Relaxed point defects in Cu4AlGa3Te8 (C2)

Each is one defect in a periodic cell, named by the atoms that it adds and removes. Nearby atoms may have rearranged, and its site needn't be the most stable one. Unless it was free, the lattice is the bulk crystal's, which may come from another functional.

One interstitial H atom (Al3Cu12Ga9HTe24, charge +1), loosely relaxed in r2SCAN+rVV10:
49
Lattice="-4.2463 5.9767 -8.4902 -4.2463 -5.9767 -8.4902 -8.4925 0 8.4902" pbc="T T T"
Cu -12.708 0.013 -12.723
Ga -8.467 -0.009 -12.742
Ga -6.429 -3.036 -10.627
Te -8.543 -1.484 -10.559
Cu -6.362 2.992 -10.6
Cu -16.973 0.002 -8.493
Al -12.727 0.017 -8.474
Cu -8.467 0.003 -8.49
Al -4.238 0.011 -8.458
Te -10.552 1.484 -8.464
Te -6.402 1.496 -8.523
Te -6.325 -4.498 -8.438
Cu -10.633 3.052 -6.466
Cu -6.351 -2.991 -6.367
Te -8.415 -1.494 -6.436
Ga -6.331 2.984 -6.357
Te -4.173 4.492 -6.426
Ga -10.574 -3.001 -6.346
Te -12.747 -1.49 -6.31
Te -4.278 -1.503 -6.316
Te -8.518 4.469 -6.296
Te -6.394 -4.485 -4.3
Ga -8.373 -0.048 -4.252
Te -2.161 1.489 -4.312
Te -10.538 1.58 -4.296
Te -10.536 -4.483 -4.18
Cu -12.718 -0.02 -4.202
Cu -4.217 -0.002 -4.245
Te -14.791 1.503 -4.18
Te -6.269 1.508 -4.181
H -11.506 0.322 -3.291
Te -4.189 -1.488 -2.166
Cu -10.588 -2.988 -2.119
Ga -6.351 -2.989 -2.14
Te -12.708 -1.542 -2.11
Te -8.533 -1.491 -2.067
Cu -6.35 2.993 -2.108
Te -12.801 4.495 -2.074
Te -8.417 4.508 -2.149
Ga -10.601 3.073 -2.046
Te -10.652 -4.485 -0.039
Cu -8.472 0.013 -0.011
Al -4.249 -0.016 0.009
Te -10.558 1.494 0.046
Te -6.402 1.497 -0.032
Ga -10.597 -2.994 2.127
Te -8.454 -1.466 2.066
Cu -10.59 3.007 2.126
Ga -8.464 0.015 4.25

One interstitial H atom (Al3Cu12Ga9HTe24, charge -1), loosely relaxed in r2SCAN+rVV10:
49
Lattice="-4.2463 5.9767 -8.4902 -4.2463 -5.9767 -8.4902 -8.4925 0 8.4902" pbc="T T T"
Cu -12.736 -0.017 -12.692
Ga -8.471 0.018 -12.716
Cu -6.343 3.052 -10.613
Ga -6.272 -2.816 -10.464
Te -8.55 -1.45 -10.541
H -6.072 -1.399 -8.667
Al -4.791 -0.424 -8.554
Cu -4.246 -5.969 -8.472
Al -12.765 0.002 -8.507
Cu -8.545 0.072 -8.472
Te -6.497 1.606 -8.521
Te -6.316 -4.47 -8.385
Te -10.632 1.53 -8.396
Ga -10.58 -2.957 -6.357
Te -12.804 -1.524 -6.375
Te -8.407 -1.461 -6.421
Ga -6.34 3.041 -6.358
Te -4.155 4.506 -6.398
Cu -6.343 -3.001 -6.262
Cu -10.614 3.056 -6.334
Te -8.521 4.523 -6.31
Te -4.253 -1.52 -6.204
Cu -12.699 0.04 -4.358
Te -10.642 1.535 -4.28
Te -10.539 -4.49 -4.21
Te -6.428 -4.5 -4.213
Ga -8.477 0.027 -4.249
Cu -4.207 0.081 -4.205
Te -14.777 1.505 -4.164
Te -6.307 1.533 -4.197
Te -2.16 1.574 -4.194
Te -12.529 -1.503 -2.337
Te -4.185 -1.44 -2.153
Cu -10.486 -3.007 -2.148
Ga -6.335 -2.961 -2.083
Te -8.492 -1.444 -2.053
Cu -6.348 3.007 -2.103
Te -8.48 4.449 -2.144
Te -12.754 4.508 -2.065
Ga -10.64 2.894 -1.994
Te -10.666 -4.456 -0.032
Al -4.242 0.041 0.017
Cu -8.602 0.078 0.026
Te -6.444 1.498 -0.024
Te -10.832 1.331 0.078
Te -8.438 -1.435 2.093
Cu -10.624 2.899 2.091
Ga -10.576 -2.973 2.161
Ga -8.515 0.053 4.274

One interstitial H atom (Al3Cu12Ga9HTe24, atomic moments summing to 0.7 μB), relaxed in r2SCAN+rVV10:
49
Lattice="-4.2463 5.9767 -8.4902 -4.2463 -5.9767 -8.4902 -8.4925 0 8.4902" pbc="T T T"
Cu -12.623 -0.031 -12.773
Ga -8.46 -0.019 -12.761
Te -6.362 1.563 -12.705
Ga -6.416 -3.13 -10.648
Te -8.499 -1.522 -10.589
Cu -6.417 3.063 -10.624
Te -6.435 1.505 -8.589
Cu -8.46 -0.038 -8.509
Te -10.525 1.475 -8.467
Te -6.312 -4.552 -8.446
Al -12.685 -0.022 -8.421
Te -4.257 -1.387 -6.576
Cu -6.258 -2.96 -6.42
Te -8.378 -1.52 -6.44
Cu -10.583 2.974 -6.391
Ga -6.31 2.952 -6.399
Te -8.487 4.443 -6.351
Te -4.145 4.458 -6.432
Ga -10.582 -2.969 -6.333
Te -12.705 -1.382 -6.151
Cu -4.245 -0.048 -4.411
Te -10.487 -4.578 -4.258
Te -6.359 -4.468 -4.344
Ga -8.417 -0.04 -4.269
Te -10.549 1.52 -4.292
Te -6.278 1.489 -4.217
Cu -12.689 0.242 -3.667
Cu -10.452 -3.165 -2.157
Ga -6.338 -3.006 -2.15
Te -12.634 -1.835 -2.172
Te -4.231 -1.43 -2.236
Te -8.521 -1.516 -2.083
H -12.647 0.947 -2.136
Ga -10.509 3.01 -2.112
Cu -6.328 2.977 -2.139
Te -12.746 4.434 -2.101
Te -8.372 4.528 -2.146
Al -12.676 0.174 -0.475
Te -10.626 -4.554 -0.028
Cu -8.447 -0.011 -0.016
Al -4.253 -0.017 -0.011
Te -6.401 1.517 -0.034
Cu -12.712 5.919 -0.031
Te -10.477 1.541 0.059
Te -8.411 -1.52 2.043
Ga -10.642 -2.936 2.065
Cu -10.49 3.046 2.17
Te -10.652 1.415 4.141
Ga -8.448 -0.046 4.227
